Relaxed structures: Fdd2 Y3Ge5(010) on P21/c TaON(100)

2 cells of Y3Ge5(010) on 3 of TaON(100), with [10-1] along [011]; the film is strained by +2.8% and −3.4% in the plane and +0.5% along its normal. The learned potential PET-MAD placed the film on the substrate, for up to three pairs of terminations. DFT then relaxed up to 6 Å on each side of the interface, with the rest of the substrate held and the rest of the film rigid, and the same atoms of each slab alone.

The interface (30 Ge, 48 N, 48 O, 48 Ta and 18 Y atoms), relaxed in r2SCAN+rVV10:
192
Lattice="5.0313 5.1739 0 -10.0627 5.1739 0 0 0 46.08" pbc="T T F"
O -3.683 2.797 6.99
O 1.349 2.797 6.99
O -8.894 5.383 6.99
O -3.862 5.383 6.99
O 1.169 5.383 6.99
O -3.683 7.971 6.99
Ta -4.674 3.987 8.135
Ta 0.358 3.987 8.135
Ta -7.905 6.575 8.132
Ta -2.874 6.575 8.132
Ta 2.157 6.575 8.132
Ta -4.674 9.161 8.135
N -1.252 2.757 8.725
N -6.296 5.346 8.723
N -1.265 5.346 8.723
N 3.767 5.346 8.723
N -6.283 7.931 8.725
N -1.252 7.931 8.725
N -3.812 2.645 9.478
N 1.22 2.645 9.478
N -8.768 5.233 9.477
N -3.737 5.233 9.477
N 1.295 5.233 9.477
N -3.812 7.819 9.478
Ta -0.277 1.399 10.092
Ta -7.27 3.986 10.09
Ta -2.238 3.986 10.09
Ta 2.793 3.986 10.09
Ta -5.309 6.573 10.092
Ta -0.277 6.573 10.092
O -1.636 2.288 11.218
O -5.911 4.876 11.217
O -0.88 4.875 11.217
O 4.152 4.875 11.217
O -6.667 7.462 11.218
O -1.636 7.462 11.218
O 0.857 1.373 11.871
O -3.372 3.96 11.869
O 1.659 3.96 11.869
O -4.174 6.547 11.871
O 0.858 6.547 11.871
O -3.372 9.134 11.869
Ta -2.74 2.242 12.974
Ta -4.807 4.829 12.974
Ta 0.225 4.829 12.974
Ta -7.772 7.416 12.974
Ta -2.74 7.416 12.974
Ta -4.807 10.003 12.974
N -1.29 0.995 13.705
N -6.257 3.582 13.705
N -1.226 3.582 13.705
N -6.321 6.169 13.705
N -1.29 6.169 13.705
N -6.257 8.756 13.705
N -3.805 3.473 14.265
N 1.226 3.473 14.265
N -8.773 6.06 14.265
N -3.742 6.06 14.265
N 1.29 6.06 14.265
N -3.805 8.647 14.265
Ta -0.225 2.226 14.996
Ta -7.322 4.813 14.996
Ta -2.291 4.813 14.996
Ta 2.74 4.813 14.996
Ta -5.256 7.4 14.996
Ta -0.225 7.4 14.996
O -0.864 0.496 16.12
O -1.652 3.083 16.12
O -5.895 5.67 16.12
O -0.864 5.67 16.12
O -6.683 8.257 16.12
O -1.652 8.257 16.12
O -4.168 2.208 16.738
O 0.864 2.208 16.738
O -8.411 4.795 16.738
O -3.379 4.795 16.738
O 1.652 4.795 16.738
O -4.168 7.382 16.738
Ta 0.225 0.478 17.862
Ta -2.74 3.065 17.862
Ta 2.291 3.065 17.862
Ta -4.807 5.652 17.862
Ta 0.225 5.652 17.862
Ta -2.74 8.239 17.862
N -1.29 1.818 18.593
N -6.257 4.405 18.593
N -1.226 4.405 18.593
N 3.805 4.405 18.593
N -6.321 6.992 18.593
N -1.29 6.992 18.593
N 1.29 1.709 19.153
N -3.805 4.296 19.153
N 1.226 4.296 19.153
N -3.742 6.883 19.153
N 1.29 6.883 19.153
N -3.805 9.47 19.153
Ta -5.256 3.049 19.884
Ta -0.225 3.049 19.884
Ta -7.322 5.636 19.884
Ta -2.291 5.636 19.884
Ta 2.74 5.636 19.884
Ta -5.256 8.223 19.884
O -0.867 1.33 21.005
O -6.681 3.904 20.997
O -1.644 3.913 21.018
O 3.363 3.912 20.985
O -5.878 6.48 20.986
O -0.864 6.508 21.023
O 0.873 3.012 21.629
O -8.418 5.614 21.63
O -3.38 5.599 21.639
O 1.617 5.613 21.642
O -4.139 8.179 21.604
O -4.148 3.023 21.676
Ta 0.238 1.337 22.747
Ta 2.244 3.924 22.739
Ta -4.773 6.481 22.727
Ta -2.754 9.082 22.742
Ta -2.76 3.913 22.788
Ta 0.243 6.519 22.809
N 3.79 5.23 23.348
N -6.339 7.806 23.306
N -6.259 5.221 23.367
N -1.232 5.241 23.442
N -1.278 2.643 23.455
N -1.281 7.828 23.46
N 1.271 2.589 24.139
N -8.816 5.184 24.086
N -3.797 5.175 24.112
N 1.261 5.184 24.134
N -3.76 7.747 24.076
N -3.737 2.609 24.24
Ta -7.245 6.493 24.646
Ta -5.289 9.07 24.555
Ta -5.339 3.932 24.738
Ta -0.295 3.934 24.723
Ta -2.201 1.266 24.782
Ta -2.259 6.521 24.826
O -6.187 7.667 25.819
O -1.466 4.999 25.941
O 3.879 5.031 25.882
O -6.603 5.057 25.908
O -1.149 2.562 25.995
O -1.223 7.746 26.02
Y -2.808 3.589 27.137
Ge 1.757 5.73 27.329
Ge -3.943 6.513 27.307
Y -6.091 8.814 27.667
Y -6.8 3.851 27.771
Ge 0.48 0.712 28.596
Y 0.446 3.673 28.908
Ge -2.11 6.109 28.914
Ge 0.199 6.734 28.899
Ge -7.38 6.638 29.015
Ge -2.397 4.002 30.148
Y -4.713 6.356 30.233
Y -2.111 1.111 30.253
Ge -4.893 9.284 30.354
Ge -4.889 3.501 30.482
Ge 2.755 3.404 30.672
Ge -0.46 3.358 31.703
Ge -2.879 8.514 31.656
Y -8.53 6.242 31.837
Y -0.94 6.243 31.779
Ge -5.789 5.413 32.838
Ge 1.758 5.413 32.838
Y -3.373 3.624 33.152
Y -5.889 8.798 33.152
Ge -1.15 1.521 33.262
Ge -3.666 6.695 33.262
Ge -7.449 6.68 34.583
Ge 0.098 6.68 34.583
Y 0.398 3.617 34.664
Y -2.118 8.791 34.664
Ge -9.583 5.402 35.021
Ge -2.036 5.402 35.021
Ge -4.225 3.426 36.031
Ge 3.322 3.426 36.031
Y -4.759 6.306 36.035
Y 2.788 6.306 36.035
Ge -0.955 3.419 37.309
Ge -3.471 8.593 37.309
Y -8.425 6.345 37.537
Y -0.878 6.345 37.537
Ge -6.152 4.065 37.667
Ge 1.396 4.065 37.667
Y -3.428 3.75 38.8
Y -5.944 8.924 38.8
Ge -0.998 1.516 38.986
Ge -3.514 6.69 38.986
Ge -5.845 6.01 39.128
Ge 1.702 6.01 39.128

The strained slab of Fdd2 Y3Ge5(010) alone (30 Ge and 18 Y atoms), relaxed in r2SCAN+rVV10:
48
Lattice="5.0313 5.1739 0 -10.0627 5.1739 0 0 0 25.6" pbc="T T F"
Ge -5.599 5.977 6.907
Ge 1.948 5.977 6.906
Y -3.687 3.715 7.122
Y -6.203 8.889 7.122
Ge 0.314 0.813 8.011
Ge -2.2 5.987 8.012
Y -7.189 3.772 8.434
Y 0.357 3.772 8.434
Ge -7.432 6.665 8.437
Ge 0.116 6.666 8.438
Y -2.129 1.199 9.825
Ge -2.414 4.144 9.774
Y -4.644 6.373 9.825
Ge -4.93 9.318 9.773
Ge -4.798 3.453 10.14
Ge 2.749 3.453 10.14
Ge -0.432 3.381 11.251
Y -8.506 6.262 11.338
Y -0.959 6.262 11.338
Ge -2.948 8.554 11.25
Ge -5.766 5.421 12.376
Ge 1.781 5.421 12.376
Y -3.35 3.632 12.69
Y -5.866 8.806 12.69
Ge -1.128 1.529 12.8
Ge -3.643 6.703 12.8
Ge -7.426 6.688 14.121
Ge 0.121 6.688 14.121
Y 0.421 3.625 14.202
Y -2.095 8.799 14.202
Ge -9.56 5.41 14.559
Ge -2.014 5.41 14.559
Ge -4.202 3.434 15.569
Y -4.736 6.314 15.573
Y 2.811 6.314 15.573
Ge -6.718 8.608 15.569
Ge -0.932 3.427 16.847
Ge -3.448 8.601 16.847
Y -8.402 6.353 17.075
Y -0.855 6.353 17.075
Ge -6.129 4.073 17.205
Ge 1.418 4.073 17.205
Y -3.405 3.758 18.338
Y -5.921 8.932 18.338
Ge -0.975 1.524 18.523
Ge -3.491 6.698 18.523
Ge -5.822 6.018 18.666
Ge 1.725 6.018 18.666

The interface (30 Ge, 48 N, 48 O, 48 Ta and 18 Y atoms), relaxed in r2SCAN+rVV10:
192
Lattice="5.0313 5.1739 0 -10.0627 5.1739 0 0 0 46.08" pbc="T T F"
O -3.683 2.797 6.937
O 1.349 2.797 6.937
O -8.894 5.383 6.938
O -3.862 5.383 6.938
O 1.169 5.383 6.938
O -3.683 7.971 6.937
Ta -4.674 3.987 8.083
Ta 0.358 3.987 8.083
Ta -7.905 6.575 8.079
Ta -2.874 6.575 8.079
Ta 2.157 6.575 8.079
Ta -4.674 9.161 8.083
N -1.252 2.757 8.673
N -6.296 5.346 8.67
N -1.265 5.346 8.67
N 3.767 5.346 8.67
N -6.283 7.931 8.673
N -1.252 7.931 8.673
N -3.812 2.645 9.425
N 1.22 2.645 9.425
N -8.768 5.233 9.425
N -3.737 5.233 9.425
N 1.295 5.233 9.425
N -3.812 7.819 9.425
Ta -0.277 1.399 10.039
Ta -7.27 3.986 10.037
Ta -2.238 3.986 10.037
Ta 2.793 3.986 10.037
Ta -5.309 6.573 10.039
Ta -0.277 6.573 10.039
O -1.636 2.288 11.165
O -5.911 4.876 11.164
O -0.88 4.875 11.164
O 4.152 4.875 11.164
O -6.667 7.462 11.165
O -1.636 7.462 11.165
O 0.857 1.373 11.818
O -3.372 3.96 11.817
O 1.659 3.96 11.817
O -4.174 6.547 11.818
O 0.858 6.547 11.818
O -3.372 9.134 11.817
Ta -2.74 2.242 12.922
Ta -4.807 4.829 12.922
Ta 0.225 4.829 12.922
Ta -7.772 7.416 12.922
Ta -2.74 7.416 12.922
Ta -4.807 10.003 12.922
N -1.29 0.995 13.653
N -6.257 3.582 13.653
N -1.226 3.582 13.653
N -6.321 6.169 13.653
N -1.29 6.169 13.653
N -6.257 8.756 13.653
N -3.805 3.473 14.212
N 1.226 3.473 14.212
N -8.773 6.06 14.212
N -3.742 6.06 14.212
N 1.29 6.06 14.212
N -3.805 8.647 14.212
Ta -0.225 2.226 14.944
Ta -7.322 4.813 14.944
Ta -2.291 4.813 14.944
Ta 2.74 4.813 14.944
Ta -5.256 7.4 14.944
Ta -0.225 7.4 14.944
O -0.864 0.496 16.068
O -1.652 3.083 16.068
O -5.895 5.67 16.068
O -0.864 5.67 16.068
O -6.683 8.257 16.068
O -1.652 8.257 16.068
O -4.168 2.208 16.686
O 0.864 2.208 16.686
O -8.411 4.795 16.686
O -3.379 4.795 16.686
O 1.652 4.795 16.686
O -4.168 7.382 16.686
Ta 0.225 0.478 17.81
Ta -2.74 3.065 17.81
Ta 2.291 3.065 17.81
Ta -4.807 5.652 17.81
Ta 0.225 5.652 17.81
Ta -2.74 8.239 17.81
N -1.29 1.818 18.541
N -6.257 4.405 18.541
N -1.226 4.405 18.541
N 3.805 4.405 18.541
N -6.321 6.992 18.541
N -1.29 6.992 18.541
N 1.29 1.709 19.1
N -3.805 4.296 19.1
N 1.226 4.296 19.1
N -3.742 6.883 19.1
N 1.29 6.883 19.1
N -3.805 9.47 19.1
Ta -5.256 3.049 19.831
Ta -0.225 3.049 19.831
Ta -7.322 5.636 19.831
Ta -2.291 5.636 19.831
Ta 2.74 5.636 19.831
Ta -5.256 8.223 19.831
O -0.839 1.318 20.936
O -1.67 3.922 20.935
O -0.864 6.494 20.936
O -6.691 3.914 20.963
O 3.387 3.903 20.952
O -5.925 6.516 20.985
O -4.153 3.017 21.556
O 0.901 3.014 21.577
O -8.429 5.588 21.608
O -3.425 5.619 21.599
O 1.649 5.601 21.559
O -4.153 8.185 21.615
Ta 0.265 1.335 22.692
Ta 2.293 3.91 22.702
Ta -2.791 3.967 22.689
Ta 0.238 6.51 22.664
Ta -2.774 9.089 22.749
Ta -4.792 6.529 22.762
N -1.288 2.655 23.223
N -1.242 5.239 23.295
N 3.834 5.214 23.308
N -1.283 7.822 23.336
N -6.266 5.222 23.41
N -6.312 7.826 23.46
N -3.783 2.623 24.04
N 1.221 5.189 24.008
N 1.296 2.596 24.08
N -8.802 5.212 24.161
N -3.79 5.223 24.174
N -3.781 7.784 24.155
Ta -2.274 1.358 24.502
Ta -0.284 3.87 24.535
Ta -2.208 6.513 24.649
Ta -5.29 3.849 24.703
Ta -7.242 6.459 24.694
Ta -5.312 9.183 24.746
O -1.019 2.405 25.714
O -1.286 5.051 25.829
O 3.351 5.119 25.788
O -1.386 7.779 25.935
O -6.218 5.196 26.043
O -6.245 7.701 26.054
Y -4.554 6.347 27.234
Ge -3.792 3.341 27.288
Ge -4.395 9.315 27.49
Y -1.494 1.258 27.58
Ge -1.569 4.268 27.568
Ge -6.809 8.436 27.809
Y -6.623 3.694 27.912
Ge -8.869 6.164 28.746
Ge -1.497 6.168 29.019
Y 0.757 3.86 29.145
Ge 0.961 6.78 29.138
Ge -6.443 6.391 29.378
Ge -3.594 6.656 30.322
Ge -0.837 1.544 30.447
Y -5.36 9.004 30.461
Y -2.848 3.836 30.554
Ge -5.607 4.611 31.445
Ge 2.003 4.675 31.582
Y -0.429 6.509 31.815
Y -7.978 6.484 31.851
Ge -2.72 8.583 31.866
Ge -0.157 3.39 31.984
Ge -3.911 3.409 33.27
Ge -6.427 8.583 33.27
Y -1.688 1.301 33.382
Y -4.204 6.475 33.382
Ge -1.784 4.678 33.69
Ge -4.3 9.852 33.69
Y -6.597 3.856 34.727
Y 0.95 3.856 34.727
Ge -7.156 6.726 34.788
Ge 0.391 6.726 34.788
Ge -0.212 1.465 35.902
Ge -2.728 6.639 35.902
Y -2.902 3.729 36.236
Y -5.418 8.903 36.236
Ge -5.134 5.956 36.273
Ge 2.413 5.956 36.273
Ge -0.121 3.442 37.597
Y -7.894 6.342 37.618
Y -0.347 6.342 37.618
Ge -2.637 8.616 37.597
Ge -5.349 4.106 38.052
Ge 2.198 4.106 38.052
Y -1.327 1.196 38.923
Y -3.842 6.37 38.923
Ge -1.968 4.088 39.135
Ge -4.484 9.262 39.135

The strained slab of Fdd2 Y3Ge5(010) alone (30 Ge and 18 Y atoms), relaxed in r2SCAN+rVV10:
48
Lattice="5.0313 5.1739 0 -10.0627 5.1739 0 0 0 25.6" pbc="T T F"
Ge -1.791 4.019 6.969
Ge -4.307 9.193 6.969
Ge -4.126 3.39 7.078
Ge -6.641 8.564 7.077
Y -1.693 1.13 7.232
Y -4.209 6.304 7.232
Ge -9.021 6.002 8.322
Ge -1.474 6.002 8.323
Y -6.749 3.727 8.517
Y 0.798 3.727 8.517
Ge -6.678 6.645 8.697
Ge 0.868 6.645 8.696
Ge -0.861 1.455 9.989
Y -2.843 3.747 9.99
Ge -3.376 6.629 9.989
Y -5.359 8.922 9.99
Ge -5.562 4.692 11.005
Ge 1.985 4.692 11.005
Ge -0.153 3.362 11.447
Y -8.014 6.436 11.361
Y -0.467 6.436 11.361
Ge -2.669 8.536 11.446
Ge -3.945 3.369 12.792
Ge -6.461 8.542 12.792
Y -1.722 1.26 12.903
Y -4.238 6.434 12.903
Ge -1.819 4.638 13.212
Ge -4.334 9.812 13.212
Y -6.631 3.815 14.249
Y 0.916 3.815 14.249
Ge -7.19 6.686 14.309
Ge 0.357 6.686 14.309
Ge -0.246 1.425 15.424
Ge -2.762 6.599 15.424
Y -2.937 3.689 15.758
Ge -5.168 5.915 15.795
Ge 2.379 5.916 15.795
Y -5.452 8.863 15.758
Ge -0.155 3.401 17.119
Y -7.928 6.302 17.14
Y -0.381 6.302 17.14
Ge -2.671 8.575 17.119
Ge -5.383 4.066 17.574
Ge 2.164 4.066 17.574
Y -1.361 1.156 18.445
Y -3.877 6.33 18.445
Ge -2.003 4.048 18.657
Ge -4.518 9.222 18.657
